Relaxed point defects in Sb6O8Te (R-3)

Each is one defect in a periodic cell, named by the atoms that it adds and removes. Nearby atoms may have rearranged, and its site needn't be the most stable one. Unless it was free, the lattice is the bulk crystal's, which may come from another functional.

Sb in place of one Te atom (O32Sb25Te3, charge -2, atomic moments summing to 0.4 μB), loosely relaxed in r2SCAN:
60
Lattice="-6.7492 -3.8967 7.5156 0 7.7934 7.5156 -6.7492 3.8967 -7.5156" pbc="T T T"
O -5.806 2.547 -4.382
O -8.421 3.751 -4.408
O -6.056 5.417 -4.393
Sb -5.528 1.927 -2.393
Sb -9.043 3.825 -2.419
Sb -5.696 5.934 -2.412
O -3.361 1.914 -2.203
O -10.148 1.96 -2.237
O -6.715 7.811 -2.241
Sb -0.023 0.017 -0.023
Te -3.376 5.819 -0.011
Sb -1.082 1.964 2.233
Sb -11.264 -0.054 2.329
O -6.743 3.894 2.251
Sb -7.907 9.778 2.306
Sb -4.457 -0.124 2.356
Sb -7.817 2.033 2.388
Sb -11.428 3.922 2.369
Sb -4.561 3.912 2.383
Sb -7.849 5.757 2.381
Sb -4.409 7.882 2.358
O -5.759 -1.416 3.143
O -6.041 1.521 3.133
O -9.148 4.458 3.142
O -11.855 5.696 3.143
O -5.053 5.698 3.135
O -2.636 7.395 3.115
O -8.402 -0.169 3.168
O -2.433 4.529 3.187
O -9.444 7.342 3.164
O -4.056 0.449 4.337
O -11.078 3.256 4.326
O -5.105 7.952 4.33
O -10.846 0.377 4.369
O -8.441 2.093 4.366
O -1.642 2.085 4.383
O -4.346 3.324 4.368
O -7.456 6.259 4.369
O -7.734 9.2 4.358
Sb -5.652 2.027 5.129
Sb -8.935 3.873 5.122
Sb -2.099 3.86 5.14
Sb -5.681 5.757 5.123
Sb -9.048 7.919 5.144
Sb -5.576 -1.978 5.196
Sb -9.089 -0.126 5.159
Sb -12.412 5.832 5.245
Sb -2.214 7.828 5.229
O -6.754 3.892 5.264
Te -3.382 1.934 7.504
Te -6.742 7.791 7.49
O -6.795 -0.019 9.73
O -3.349 5.831 9.738
O -10.143 5.865 9.763
Sb -7.848 1.884 9.919
Sb -4.451 3.988 9.916
Sb -7.996 5.84 9.914
O -7.447 2.382 11.903
O -5.078 4.044 11.905
O -7.708 5.242 11.888
